Relaxed structures from a DFT study of the bcc Mo(110) / 7.8 Cl atoms per nm² / fcc Cu(111) junction

They can include metastable forms and reference structures, such as a clean host or a free molecule. Learned potentials proposed many of the starting structures, and made any amorphous part.

The stack (Cl6Cu71Mo55), relaxed in r2SCAN under constraints:
132
Lattice="6.7782 0 0 -0.1807 11.4156 0 0 0 35" pbc="T T F"
Mo 2.148 0.519 6.5
Mo 6.445 1.557 6.5
Mo 3.964 2.594 6.5
Mo 1.483 3.632 6.5
Mo 5.78 4.67 6.5
Mo 3.299 5.708 6.5
Mo 0.818 6.746 6.5
Mo 5.114 7.783 6.5
Mo 2.633 8.821 6.5
Mo 0.152 9.859 6.5
Mo 4.449 10.897 6.5
Mo 0 0 8.729
Mo 4.297 1.038 8.729
Mo 1.816 2.076 8.729
Mo 6.113 3.113 8.729
Mo 3.631 4.151 8.729
Mo 1.15 5.189 8.729
Mo 5.447 6.227 8.729
Mo 2.966 7.264 8.729
Mo 0.485 8.302 8.729
Mo 4.782 9.34 8.729
Mo 2.301 10.378 8.729
Mo 2.145 0.524 10.949
Mo 3.969 2.59 10.949
Mo 6.452 1.555 10.95
Mo 1.486 3.638 10.959
Mo 5.779 4.667 10.964
Mo 3.296 5.703 10.967
Mo 0.822 6.749 10.966
Mo 5.11 7.781 10.967
Mo 2.63 8.822 10.96
Mo 0.162 9.857 10.957
Mo 4.447 10.894 10.953
Mo 4.292 1.039 13.16
Mo 1.811 2.068 13.18
Mo 6.111 3.094 13.179
Mo 3.618 4.148 13.201
Mo 1.131 5.179 13.222
Mo 5.47 6.236 13.176
Mo 2.932 7.255 13.215
Mo 0.473 8.312 13.216
Mo 4.783 9.37 13.16
Mo 2.294 10.364 13.211
Mo 6.585 11.408 13.186
Mo 2.121 0.533 15.332
Mo 6.443 1.551 15.345
Mo 3.32 5.69 15.287
Mo 5.032 7.798 15.334
Mo 3.941 2.564 15.376
Mo 1.427 3.62 15.442
Mo 5.69 4.569 15.414
Mo 2.721 8.849 15.368
Mo 0.114 9.828 15.439
Mo 4.456 10.892 15.384
Mo 0.757 6.745 15.489
Cl 1.926 5.352 17.212
Cl 5.71 6.3 17.168
Cl 1.297 8.474 17.326
Cu 0.132 0.174 17.512
Cu 4.49 1.048 17.515
Cu 2.034 1.952 17.516
Cu 6.406 2.825 17.568
Cu 4.848 9.751 17.574
Cu 2.454 10.772 17.557
Cu 4.072 3.602 17.694
Cl 4.653 8.192 19.27
Cu 3.016 0.775 19.602
Cu 0.579 1.618 19.574
Cl 3.88 5.153 19.62
Cu 5.281 11.326 19.599
Cu 4.986 2.353 19.658
Cu 2.53 3.15 19.692
Cu 0.117 4.016 19.738
Cu 3.228 9.827 19.72
Cu 0.89 10.605 19.668
Cl 0.73 6.507 19.885
Cu 1.575 0.469 21.724
Cu 5.924 1.253 21.714
Cu 3.505 2.077 21.743
Cu 1.067 2.885 21.741
Cu 4.337 8.616 21.728
Cu 1.883 9.463 21.747
Cu 6.259 10.258 21.717
Cu 3.834 11.079 21.745
Cu 5.427 3.671 21.799
Cu 2.952 4.519 21.82
Cu 4.841 6.145 21.827
Cu 2.416 7.015 21.811
Cu -0.013 7.829 21.768
Cu 0.509 5.318 21.861
Cu 0.148 0.221 23.811
Cu 4.493 1.032 23.821
Cu 2.056 1.836 23.809
Cu 6.405 2.642 23.83
Cu 3.964 3.467 23.83
Cu 1.527 4.282 23.835
Cu 5.857 5.101 23.844
Cu 3.416 5.932 23.833
Cu 0.993 6.748 23.849
Cu 5.343 7.562 23.8
Cu 2.912 8.388 23.802
Cu 0.474 9.193 23.803
Cu 4.828 10.009 23.8
Cu 2.396 10.83 23.821
Cu 3.058 0.795 25.877
Cu 0.625 1.61 25.877
Cu 4.969 2.426 25.877
Cu 2.535 3.241 25.877
Cu 0.102 4.057 25.877
Cu 4.446 4.872 25.877
Cu 2.013 5.687 25.877
Cu 6.357 6.503 25.877
Cu 3.923 7.318 25.877
Cu 1.49 8.134 25.877
Cu 5.834 8.949 25.877
Cu 3.4 9.764 25.877
Cu 0.967 10.58 25.877
Cu 5.311 11.395 25.877
Cu 1.628 0.561 27.942
Cu 5.972 1.376 27.942
Cu 3.538 2.191 27.942
Cu 1.105 3.007 27.942
Cu 5.449 3.822 27.942
Cu 3.015 4.638 27.942
Cu 0.582 5.453 27.942
Cu 4.926 6.268 27.942
Cu 2.493 7.084 27.942
Cu 0.059 7.899 27.942
Cu 4.403 8.715 27.942
Cu 1.97 9.53 27.942
Cu 6.314 10.345 27.942
Cu 3.881 11.161 27.942

The stack (Cl6Cu71Mo55), relaxed in r2SCAN under constraints:
132
Lattice="6.7782 0 0 -0.1807 11.4156 0 0 0 35" pbc="T T F"
Mo 2.148 0.519 6.5
Mo 6.445 1.557 6.5
Mo 3.964 2.594 6.5
Mo 1.483 3.632 6.5
Mo 5.78 4.67 6.5
Mo 3.299 5.708 6.5
Mo 0.818 6.746 6.5
Mo 5.114 7.783 6.5
Mo 2.633 8.821 6.5
Mo 0.152 9.859 6.5
Mo 4.449 10.897 6.5
Mo 0 0 8.729
Mo 4.297 1.038 8.729
Mo 1.816 2.076 8.729
Mo 6.113 3.113 8.729
Mo 3.631 4.151 8.729
Mo 1.15 5.189 8.729
Mo 5.447 6.227 8.729
Mo 2.966 7.264 8.729
Mo 0.485 8.302 8.729
Mo 4.782 9.34 8.729
Mo 2.301 10.378 8.729
Mo 2.145 0.523 10.95
Mo 3.968 2.59 10.95
Mo 6.439 1.559 10.951
Mo 1.485 3.636 10.954
Mo 5.77 4.673 10.958
Mo 3.302 5.709 10.961
Mo 0.821 6.749 10.968
Mo 5.111 7.781 10.967
Mo 2.637 8.827 10.968
Mo 0.154 9.862 10.964
Mo 4.447 10.892 10.96
Mo 0.001 0.019 13.18
Mo 4.301 1.047 13.18
Mo 1.82 2.076 13.159
Mo 6.124 3.122 13.186
Mo 3.637 4.167 13.212
Mo 1.147 5.161 13.161
Mo 5.459 6.221 13.219
Mo 2.997 7.273 13.216
Mo 0.462 8.295 13.178
Mo 4.801 9.35 13.224
Mo 2.314 10.382 13.201
Mo 6.45 1.564 15.346
Mo 3.994 2.584 15.333
Mo 0.903 6.738 15.34
Mo 2.617 8.842 15.287
Mo 2.173 0.551 15.374
Mo 1.479 3.639 15.383
Mo 5.821 4.702 15.44
Mo 3.211 5.683 15.37
Mo 0.244 9.958 15.418
Mo 4.509 10.91 15.442
Mo 5.175 7.788 15.492
Cl 0.213 8.23 17.177
Cl 4.003 9.181 17.219
Cl 4.636 6.054 17.325
Cu 4.07 1.162 17.512
Cu 1.616 2.067 17.511
Cu 5.972 2.938 17.51
Cu 6.479 0.291 17.565
Cu 3.474 3.756 17.559
Cu 1.081 4.772 17.573
Cu 1.855 10.933 17.688
Cl 1.259 6.326 19.273
Cu 5.524 1.491 19.569
Cu 3.086 2.334 19.599
Cu 0.64 3.197 19.597
Cl 2.035 9.381 19.624
Cu 1.119 0.756 19.654
Cu 5.03 3.914 19.673
Cu 2.695 4.698 19.721
Cu 5.807 10.513 19.736
Cu 3.391 11.375 19.689
Cl 5.171 8.006 19.9
Cu 5.028 0.221 21.739
Cu 2.594 1.028 21.745
Cu 0.176 1.85 21.712
Cu 4.522 2.634 21.728
Cu 2.08 3.44 21.745
Cu 6.433 4.253 21.729
Cu 1.582 5.899 21.732
Cu 4.034 5.056 21.761
Cu 5.937 6.688 21.77
Cu 3.491 7.505 21.811
Cu 1.064 8.372 21.837
Cu 2.954 10 21.826
Cu 0.486 10.851 21.804
Cu 5.403 9.212 21.861
Cu 1.187 0.8 23.828
Cu 5.534 1.607 23.812
Cu 3.106 2.418 23.823
Cu 0.668 3.226 23.82
Cu 5.014 4.033 23.834
Cu 2.573 4.851 23.808
Cu 0.14 5.663 23.791
Cu 4.492 6.473 23.829
Cu 2.056 7.291 23.811
Cu 6.4 8.108 23.84
Cu 3.948 8.93 23.849
Cu 1.514 9.765 23.846
Cu 5.86 10.572 23.842
Cu 3.435 11.39 23.821
Cu 6.541 0.544 25.881
Cu 4.108 1.359 25.881
Cu 1.674 2.174 25.881
Cu 6.018 2.99 25.881
Cu 3.585 3.805 25.881
Cu 1.151 4.621 25.881
Cu 5.496 5.436 25.881
Cu 3.062 6.251 25.881
Cu 0.628 7.067 25.881
Cu 4.973 7.882 25.881
Cu 2.539 8.698 25.881
Cu 0.105 9.513 25.881
Cu 4.45 10.328 25.881
Cu 2.016 11.144 25.881
Cu 5.111 0.309 27.947
Cu 2.677 1.125 27.947
Cu 0.243 1.94 27.947
Cu 4.588 2.755 27.947
Cu 2.154 3.571 27.947
Cu 6.499 4.386 27.947
Cu 4.065 5.202 27.947
Cu 1.631 6.017 27.947
Cu 5.976 6.832 27.947
Cu 3.542 7.648 27.947
Cu 1.108 8.463 27.947
Cu 5.453 9.279 27.947
Cu 3.019 10.094 27.947
Cu 0.585 10.909 27.947

The stack (Cl6Cu71Mo55), relaxed in r2SCAN under constraints:
132
Lattice="6.7782 0 0 -0.1807 11.4156 0 0 0 35" pbc="T T F"
Mo 2.148 0.519 6.5
Mo 6.445 1.557 6.5
Mo 3.964 2.594 6.5
Mo 1.483 3.632 6.5
Mo 5.78 4.67 6.5
Mo 3.299 5.708 6.5
Mo 0.818 6.746 6.5
Mo 5.114 7.783 6.5
Mo 2.633 8.821 6.5
Mo 0.152 9.859 6.5
Mo 4.449 10.897 6.5
Mo 0 0 8.729
Mo 4.297 1.038 8.729
Mo 1.816 2.076 8.729
Mo 6.113 3.113 8.729
Mo 3.631 4.151 8.729
Mo 1.15 5.189 8.729
Mo 5.447 6.227 8.729
Mo 2.966 7.264 8.729
Mo 0.485 8.302 8.729
Mo 4.782 9.34 8.729
Mo 2.301 10.378 8.729
Mo 1.479 3.637 10.949
Mo 5.786 4.669 10.949
Mo 3.303 5.704 10.95
Mo 2.146 0.518 10.96
Mo 6.456 1.554 10.958
Mo 3.962 2.591 10.953
Mo 0.82 6.75 10.96
Mo 5.113 7.782 10.966
Mo 2.629 8.816 10.969
Mo 0.156 9.862 10.968
Mo 4.446 10.894 10.967
Mo 6.77 0.005 13.22
Mo 4.298 1.065 13.16
Mo 1.814 2.06 13.21
Mo 6.105 3.101 13.184
Mo 3.63 4.155 13.154
Mo 1.146 5.183 13.179
Mo 5.447 6.211 13.181
Mo 2.95 7.263 13.204
Mo 0.467 8.294 13.232
Mo 4.802 9.348 13.179
Mo 2.275 10.37 13.218
Mo 1.451 3.644 15.324
Mo 5.771 4.667 15.344
Mo 2.647 8.798 15.3
Mo 4.371 10.91 15.339
Mo 2.236 0.542 15.387
Mo 6.419 1.528 15.43
Mo 3.97 2.6 15.369
Mo 3.275 5.683 15.372
Mo 5.015 7.694 15.411
Mo 0.758 6.716 15.459
Mo 0.102 9.86 15.468
Cl 1.249 8.438 17.234
Cl 5.087 9.434 17.166
Cl 0.868 0.153 17.408
Cu 4.264 1.433 17.523
Cu 1.894 2.447 17.544
Cu 6.157 3.267 17.484
Cu 3.723 4.147 17.508
Cu 1.263 5.027 17.534
Cu 5.632 5.924 17.555
Cu 3.242 6.697 17.708
Cl 4.478 0.069 19.343
Cl 3.341 8.453 19.526
Cu 3.272 2.747 19.622
Cu 0.85 3.533 19.575
Cu 5.199 4.373 19.586
Cu 2.727 5.174 19.639
Cu 1.353 1.148 19.72
Cu 5.71 1.996 19.651
Cu 0.336 5.966 19.674
Cu 4.761 6.722 19.729
Cl 0.17 9.604 19.977
Cu 0.34 2.137 21.722
Cu 4.682 2.958 21.731
Cu 2.271 3.761 21.712
Cu 6.611 4.557 21.715
Cu 4.166 5.371 21.74
Cu 1.732 6.166 21.742
Cu 0.706 11.123 21.747
Cu 5.195 0.514 21.76
Cu 2.758 1.34 21.765
Cu 6.098 6.966 21.785
Cu 3.639 7.824 21.789
Cu 1.222 8.598 21.804
Cu 5.539 9.446 21.834
Cu 3.118 10.304 21.835
Cu 6.639 0.731 23.799
Cu 4.204 1.55 23.81
Cu 1.765 2.375 23.824
Cu 6.119 3.175 23.799
Cu 3.68 3.983 23.816
Cu 1.246 4.789 23.811
Cu 5.594 5.599 23.823
Cu 3.164 6.422 23.809
Cu 0.738 7.238 23.818
Cu 5.078 8.054 23.822
Cu 2.637 8.876 23.825
Cu 0.217 9.702 23.838
Cu 4.562 10.514 23.82
Cu 2.108 11.34 23.82
Cu 3.72 0.144 25.873
Cu 1.287 0.96 25.873
Cu 5.631 1.775 25.873
Cu 3.197 2.591 25.873
Cu 0.764 3.406 25.873
Cu 5.108 4.221 25.873
Cu 2.674 5.037 25.873
Cu 0.241 5.852 25.873
Cu 4.585 6.668 25.873
Cu 2.152 7.483 25.873
Cu 6.496 8.298 25.873
Cu 4.062 9.114 25.873
Cu 1.629 9.929 25.873
Cu 5.973 10.745 25.873
Cu 5.151 0.379 27.938
Cu 2.717 1.194 27.938
Cu 0.284 2.01 27.938
Cu 4.628 2.825 27.938
Cu 2.194 3.64 27.938
Cu 6.539 4.456 27.938
Cu 4.105 5.271 27.938
Cu 1.671 6.087 27.938
Cu 6.016 6.902 27.938
Cu 3.582 7.717 27.938
Cu 1.149 8.533 27.938
Cu 5.493 9.348 27.938
Cu 3.059 10.164 27.938
Cu 0.626 10.979 27.938

The stack (Cl6Cu72Mo55), relaxed in r2SCAN under constraints:
133
Lattice="6.7782 0 0 -0.1807 11.4156 0 0 0 35" pbc="T T F"
Mo 2.148 0.519 6.5
Mo 6.445 1.557 6.5
Mo 3.964 2.594 6.5
Mo 1.483 3.632 6.5
Mo 5.78 4.67 6.5
Mo 3.299 5.708 6.5
Mo 0.818 6.746 6.5
Mo 5.114 7.783 6.5
Mo 2.633 8.821 6.5
Mo 0.152 9.859 6.5
Mo 4.449 10.897 6.5
Mo 0 0 8.729
Mo 4.297 1.038 8.729
Mo 1.816 2.076 8.729
Mo 6.113 3.113 8.729
Mo 3.631 4.151 8.729
Mo 1.15 5.189 8.729
Mo 5.447 6.227 8.729
Mo 2.966 7.264 8.729
Mo 0.485 8.302 8.729
Mo 4.782 9.34 8.729
Mo 2.301 10.378 8.729
Mo 2.629 8.821 10.95
Mo 0.153 9.854 10.947
Mo 2.139 0.519 10.956
Mo 6.443 1.554 10.963
Mo 3.964 2.597 10.965
Mo 1.478 3.63 10.967
Mo 5.778 4.675 10.972
Mo 3.302 5.712 10.965
Mo 0.812 6.743 10.963
Mo 5.108 7.788 10.951
Mo 4.454 10.901 10.958
Mo 0.002 0.013 13.214
Mo 4.278 1.015 13.175
Mo 1.818 2.059 13.193
Mo 6.109 3.119 13.219
Mo 3.629 4.151 13.192
Mo 1.16 5.214 13.199
Mo 5.453 6.222 13.222
Mo 2.961 7.274 13.184
Mo 0.488 8.319 13.171
Mo 4.784 9.334 13.16
Mo 2.31 10.374 13.175
Mo 1.472 3.606 15.307
Mo 2.641 8.832 15.337
Mo 0.176 9.847 15.342
Mo 2.178 0.541 15.436
Mo 6.344 1.505 15.386
Mo 4.005 2.596 15.384
Mo 5.783 4.695 15.367
Mo 3.363 5.775 15.437
Mo 0.876 6.765 15.437
Mo 5.139 7.83 15.363
Mo 4.443 10.909 15.389
Cl 1.103 1.951 17.24
Cl 0.611 5.052 17.221
Cl 4.192 4.2 17.25
Cu 0.241 8.425 17.533
Cu 4.55 9.349 17.525
Cu 2.105 10.178 17.508
Cu 4.221 0.598 17.596
Cu 2.676 7.575 17.57
Cu 6.385 11.032 17.587
Cu 5.048 6.829 17.714
Cl 3.496 1.957 19.286
Cu 3.041 9.04 19.618
Cu 0.57 9.889 19.609
Cu 1.121 7.458 19.685
Cu 5.499 8.202 19.676
Cu 4.953 10.668 19.667
Cu 2.457 11.381 19.707
Cu 0.202 0.895 19.776
Cl 6.318 3.323 19.803
Cl 2.407 4.781 19.758
Cu 5.982 5.778 19.82
Cu 3.612 6.667 19.762
Cu 1.606 8.866 21.74
Cu 5.602 0.658 21.838
Cu 3.179 1.505 21.778
Cu 2.118 6.453 21.844
Cu 6.483 7.237 21.779
Cu 4.04 8.059 21.792
Cu 5.947 9.666 21.755
Cu 3.523 10.464 21.771
Cu 1.074 11.287 21.781
Cu 0.753 2.301 21.862
Cu 5.088 3.146 21.864
Cu 2.664 3.97 21.889
Cu 0.218 4.804 21.911
Cu 4.586 5.63 21.895
Cu 0.179 8.635 23.844
Cu 2.09 10.244 23.849
Cu 4.172 0.456 23.857
Cu 1.749 1.271 23.86
Cu 6.083 2.081 23.891
Cu 3.657 2.902 23.853
Cu 1.219 3.72 23.893
Cu 5.555 4.539 23.907
Cu 3.13 5.372 23.897
Cu 0.698 6.188 23.885
Cu 5.049 7.018 23.889
Cu 2.616 7.822 23.865
Cu 4.528 9.444 23.864
Cu 6.442 11.055 23.88
Cu 2.752 0.232 25.93
Cu 0.318 1.047 25.93
Cu 4.663 1.863 25.93
Cu 2.229 2.678 25.93
Cu 6.574 3.494 25.93
Cu 4.14 4.309 25.93
Cu 1.706 5.124 25.93
Cu 6.051 5.94 25.93
Cu 3.617 6.755 25.93
Cu 1.183 7.571 25.93
Cu 5.528 8.386 25.93
Cu 3.094 9.201 25.93
Cu 0.661 10.017 25.93
Cu 5.005 10.832 25.93
Cu 5.666 0.813 27.995
Cu 3.232 1.628 27.995
Cu 0.799 2.444 27.995
Cu 5.143 3.259 27.995
Cu 2.709 4.075 27.995
Cu 0.276 4.89 27.995
Cu 4.62 5.705 27.995
Cu 2.186 6.521 27.995
Cu 6.531 7.336 27.995
Cu 4.097 8.152 27.995
Cu 1.664 8.967 27.995
Cu 6.008 9.782 27.995
Cu 3.574 10.598 27.995
Cu 1.141 11.413 27.995

The stack (Cl6Cu71Mo55), relaxed in r2SCAN under constraints:
132
Lattice="6.7782 0 0 -0.1807 11.4156 0 0 0 35" pbc="T T F"
Mo 2.148 0.519 6.5
Mo 6.445 1.557 6.5
Mo 3.964 2.594 6.5
Mo 1.483 3.632 6.5
Mo 5.78 4.67 6.5
Mo 3.299 5.708 6.5
Mo 0.818 6.746 6.5
Mo 5.114 7.783 6.5
Mo 2.633 8.821 6.5
Mo 0.152 9.859 6.5
Mo 4.449 10.897 6.5
Mo 0 0 8.729
Mo 4.297 1.038 8.729
Mo 1.816 2.076 8.729
Mo 6.113 3.113 8.729
Mo 3.631 4.151 8.729
Mo 1.15 5.189 8.729
Mo 5.447 6.227 8.729
Mo 2.966 7.264 8.729
Mo 0.485 8.302 8.729
Mo 4.782 9.34 8.729
Mo 2.301 10.378 8.729
Mo 2.638 8.816 10.949
Mo 2.153 0.52 10.959
Mo 6.451 1.56 10.968
Mo 3.959 2.592 10.967
Mo 1.486 3.638 10.971
Mo 5.78 4.673 10.968
Mo 3.295 5.701 10.962
Mo 0.814 6.749 10.95
Mo 5.109 7.785 10.95
Mo 0.156 9.862 10.954
Mo 4.439 10.9 10.957
Mo 4.309 1.029 13.212
Mo 1.853 2.09 13.222
Mo 6.091 3.103 13.174
Mo 3.648 4.158 13.231
Mo 1.166 5.189 13.21
Mo 5.45 6.249 13.177
Mo 2.973 7.274 13.18
Mo 0.494 8.301 13.16
Mo 4.797 9.349 13.186
Mo 2.312 10.393 13.213
Mo -0.176 11.382 13.153
Mo 6.533 1.503 15.314
Mo 1.444 3.645 15.305
Mo 5.124 7.801 15.345
Mo 2.668 8.812 15.346
Mo 2.079 0.488 15.38
Mo 5.864 4.818 15.403
Mo 3.351 5.731 15.45
Mo 0.848 6.791 15.382
Mo 0.156 9.866 15.383
Mo 4.488 10.928 15.445
Mo 4.044 2.581 15.482
Cl 5.953 3.051 17.111
Cl 2.896 3.989 17.176
Cl 3.494 0.875 17.356
Cu 2.67 7.38 17.536
Cu 0.217 8.295 17.526
Cu 4.564 9.15 17.525
Cu 5.083 6.535 17.58
Cu 2.075 9.978 17.581
Cu 6.467 10.96 17.587
Cu 0.643 5.769 17.711
Cl 6.736 1.099 19.289
Cl 1.004 4.132 19.561
Cu 4.097 7.721 19.608
Cu 1.665 8.543 19.619
Cu 5.985 9.401 19.629
Cu 2.125 6.159 19.75
Cu 6.474 6.973 19.684
Cu 3.577 10.116 19.705
Cl 4.342 3.15 19.779
Cu 4.551 5.377 19.765
Cu 1.224 10.915 19.786
Cu 0.241 8.321 21.736
Cu 4.591 9.127 21.749
Cu 4.213 0.117 21.787
Cu 1.812 0.936 21.848
Cu 6.156 1.729 21.819
Cu 1.253 3.416 21.83
Cu 0.709 5.899 21.834
Cu 5.088 6.693 21.784
Cu 2.666 7.497 21.77
Cu 2.157 9.927 21.784
Cu 6.471 10.718 21.82
Cu 3.681 2.569 21.861
Cu 5.598 4.235 21.856
Cu 3.16 5.086 21.878
Cu 5.578 8.074 23.843
Cu 3.15 8.878 23.842
Cu 0.358 0.715 23.871
Cu 4.705 1.529 23.853
Cu 2.262 2.361 23.853
Cu 6.604 3.163 23.852
Cu 4.167 3.989 23.886
Cu 1.736 4.812 23.873
Cu 6.08 5.622 23.865
Cu 3.662 6.452 23.878
Cu 1.227 7.263 23.86
Cu 0.719 9.687 23.856
Cu 5.049 10.506 23.86
Cu 2.62 11.316 23.879
Cu 5.712 0.49 25.918
Cu 3.278 1.305 25.918
Cu 0.844 2.121 25.918
Cu 5.189 2.936 25.918
Cu 2.755 3.751 25.918
Cu 0.321 4.567 25.918
Cu 4.666 5.382 25.918
Cu 2.232 6.198 25.918
Cu 6.577 7.013 25.918
Cu 4.143 7.828 25.918
Cu 1.709 8.644 25.918
Cu 6.054 9.459 25.918
Cu 3.62 10.275 25.918
Cu 1.187 11.09 25.918
Cu 4.281 0.255 27.983
Cu 1.847 1.071 27.983
Cu 6.192 1.886 27.983
Cu 3.758 2.701 27.983
Cu 1.324 3.517 27.983
Cu 5.669 4.332 27.983
Cu 3.235 5.148 27.983
Cu 0.802 5.963 27.983
Cu 5.146 6.778 27.983
Cu 2.712 7.594 27.983
Cu 0.279 8.409 27.983
Cu 4.623 9.225 27.983
Cu 2.19 10.04 27.983
Cu 6.534 10.855 27.983

The stack (Cl6Cu70Mo55), relaxed in r2SCAN under constraints:
131
Lattice="6.7782 0 0 -0.1807 11.4156 0 0 0 35" pbc="T T F"
Mo 2.148 0.519 6.5
Mo 6.445 1.557 6.5
Mo 3.964 2.594 6.5
Mo 1.483 3.632 6.5
Mo 5.78 4.67 6.5
Mo 3.299 5.708 6.5
Mo 0.818 6.746 6.5
Mo 5.114 7.783 6.5
Mo 2.633 8.821 6.5
Mo 0.152 9.859 6.5
Mo 4.449 10.897 6.5
Mo 0 0 8.729
Mo 4.297 1.038 8.729
Mo 1.816 2.076 8.729
Mo 6.113 3.113 8.729
Mo 3.631 4.151 8.729
Mo 1.15 5.189 8.729
Mo 5.447 6.227 8.729
Mo 2.966 7.264 8.729
Mo 0.485 8.302 8.729
Mo 4.782 9.34 8.729
Mo 2.301 10.378 8.729
Mo 3.959 2.599 10.949
Mo 1.488 3.63 10.95
Mo 5.782 4.666 10.949
Mo 2.157 0.516 10.959
Mo 6.442 1.553 10.955
Mo 3.3 5.714 10.96
Mo 0.814 6.744 10.963
Mo 5.111 7.779 10.968
Mo 2.635 8.825 10.969
Mo 0.148 9.857 10.97
Mo 4.444 10.897 10.964
Mo 0.005 0.026 13.166
Mo 4.292 1.025 13.214
Mo 1.802 2.069 13.184
Mo 6.108 3.112 13.156
Mo 3.625 4.145 13.177
Mo 1.149 5.174 13.179
Mo 5.432 6.225 13.197
Mo 2.945 7.254 13.221
Mo 0.505 8.312 13.185
Mo 4.752 9.334 13.217
Mo 2.288 10.384 13.227
Mo 3.935 2.611 15.329
Mo 1.477 3.632 15.338
Mo 5.118 7.759 15.292
Mo 2.107 0.501 15.446
Mo 6.458 1.551 15.387
Mo 5.752 4.639 15.355
Mo 3.24 5.708 15.444
Mo 0.726 6.671 15.418
Mo 0.067 9.852 15.354
Mo 4.547 10.927 15.369
Mo 2.589 8.814 15.501
Cl 0.809 8.379 17.2
Cl 3.769 7.424 17.275
Cl 3.107 10.57 17.304
Cu 1.946 2.272 17.515
Cu 6.296 3.139 17.506
Cu 3.83 4.037 17.513
Cu 1.423 4.902 17.534
Cu 0.065 0.426 17.6
Cu 4.443 1.451 17.555
Cu 5.842 5.69 17.634
Cl 6.355 10.231 19.262
Cu 0.502 2.073 19.588
Cu 4.803 2.921 19.583
Cu 2.368 3.784 19.57
Cu -0.009 4.492 19.627
Cl 5.971 7.078 19.613
Cu 5.255 0.574 19.713
Cu 2.883 1.321 19.655
Cu 4.293 5.298 19.671
Cl 2.767 8.842 19.952
Cu 3.882 0.25 21.736
Cu 1.469 1.035 21.699
Cu 5.827 1.855 21.72
Cu 3.377 2.663 21.698
Cu 0.951 3.458 21.676
Cu 5.298 4.264 21.722
Cu 2.85 5.081 21.682
Cu 1.799 10.025 21.741
Cu 6.162 10.807 21.709
Cu 0.456 5.869 21.751
Cu 4.754 6.704 21.781
Cu 2.327 7.493 21.762
Cu -0.111 8.346 21.813
Cu 4.253 9.204 21.773
Cu 0.041 0.791 23.772
Cu 4.387 1.613 23.791
Cu 1.956 2.421 23.777
Cu 6.304 3.229 23.787
Cu 3.866 4.036 23.779
Cu 1.435 4.844 23.78
Cu 5.776 5.667 23.797
Cu 3.334 6.479 23.782
Cu 0.909 7.294 23.794
Cu 5.232 8.126 23.797
Cu 2.807 8.938 23.806
Cu 0.384 9.761 23.775
Cu 4.724 10.579 23.772
Cu 2.287 11.387 23.776
Cu 5.395 0.549 25.84
Cu 2.961 1.364 25.84
Cu 0.528 2.18 25.84
Cu 4.872 2.995 25.84
Cu 2.439 3.81 25.84
Cu 0.005 4.626 25.84
Cu 4.349 5.441 25.84
Cu 1.916 6.257 25.84
Cu 6.26 7.072 25.84
Cu 3.826 7.887 25.84
Cu 1.393 8.703 25.84
Cu 5.737 9.518 25.84
Cu 3.304 10.334 25.84
Cu 0.87 11.149 25.84
Cu 3.964 0.314 27.905
Cu 1.531 1.13 27.905
Cu 5.875 1.945 27.905
Cu 3.442 2.761 27.905
Cu 1.008 3.576 27.905
Cu 5.352 4.391 27.905
Cu 2.919 5.207 27.905
Cu 0.485 6.022 27.905
Cu 4.829 6.838 27.905
Cu 2.396 7.653 27.905
Cu -0.038 8.468 27.905
Cu 4.307 9.284 27.905
Cu 1.873 10.099 27.905
Cu 6.217 10.915 27.905
